Relaxed crystal structures

ZrTi2S6 (P-31m), relaxed in r2SCAN+rVV10:
{"group": "P-31m", "cell": {"a": 6.071, "c": 5.781}, "sites": [["Zr", "1a", 0, 0, 0], ["Ti", "2c", "1/3", "2/3", 0], ["S", "6k", 0.3476, 0, 0.2449]]}

RaZrS3 (Pm-3m), relaxed in r2SCAN+rVV10:
{"group": "Pm-3m", "cell": {"a": 5.041}, "sites": [["Zr", "1a", 0, 0, 0], ["Ra", "1b", 0.5, 0.5, 0.5], ["S", "3d", 0.5, 0, 0]]}

BaZrS3 (I4/mcm), relaxed in r2SCAN+rVV10:
{"group": "I4/mcm", "cell": {"a": 6.965, "c": 10.223}, "sites": [["Zr", "4c", 0, 0, 0], ["Ba", "4b", 0, 0.5, 0.25], ["S", "4a", 0, 0, 0.25], ["S", "8h", 0.3065, 0.8065, 0]]}

ZrTi2S6 (C2/m), relaxed in r2SCAN+rVV10:
{"group": "C2/m", "cell": {"a": 18.201, "b": 3.506, "c": 5.778, "beta": 90.11}, "sites": [["Zr", "2a", 0, 0, 0], ["Ti", "4i", 0.3306, 0, -0.0039], ["S", "4i", 0.1169, 0, 0.2457], ["S", "4i", 0.4386, 0, 0.251], ["S", "4i", 0.778, 0, 0.239]]}

ZrTi2S6 (C2/m), relaxed in r2SCAN+D4:
{"group": "C2/m", "cell": {"a": 18.221, "b": 3.51, "c": 5.836, "beta": 90.12}, "sites": [["Zr", "2a", 0, 0, 0], ["Ti", "4i", 0.3306, 0, -0.0043], ["S", "4i", 0.1169, 0, 0.243], ["S", "4i", 0.4386, 0, 0.2477], ["S", "4i", 0.7781, 0, 0.2358]]}

ZrSn2S6 (C2/m), relaxed in r2SCAN+rVV10:
{"group": "C2/m", "cell": {"a": 19.155, "b": 3.66, "c": 5.946, "beta": 88.86}, "sites": [["Zr", "2a", 0, 0, 0], ["Sn", "4i", 0.3332, 0, -0.0016], ["S", "4i", 0.1112, 0, 0.2465], ["S", "4i", 0.4439, 0, 0.2459], ["S", "4i", 0.7776, 0, 0.2445]]}

ZrTi2S6 (P21/m), relaxed in r2SCAN+rVV10:
{"group": "P2_1/m", "cell": {"a": 18.185, "b": 3.506, "c": 5.783, "beta": 90.09}, "sites": [["Zr", "2e", 0.0884, 0.25, -0.0013], ["Ti", "2e", 0.2579, 0.75, 0.0006], ["Ti", "2e", 0.4192, 0.25, -0.0025], ["S", "2e", 0.2054, 0.25, 0.2425], ["S", "2e", 0.3661, 0.75, 0.2389], ["S", "2e", 0.5272, 0.25, 0.2415], ["S", "2e", 0.6891, 0.75, 0.2413], ["S", "2e", 0.8504, 0.25, 0.2523], ["S", "2e", 0.0285, 0.75, 0.2544]]}

ZrTi2S6 (R-3), relaxed in r2SCAN+rVV10:
{"group": "R-3", "cell": {"a": 6.071, "c": 17.318}, "sites": [["Zr", "3a", 0, 0, 0], ["Ti", "6c", 0, 0, 0.3335], ["S", "18f", 0.3478, 0.0002, 0.0818]]}
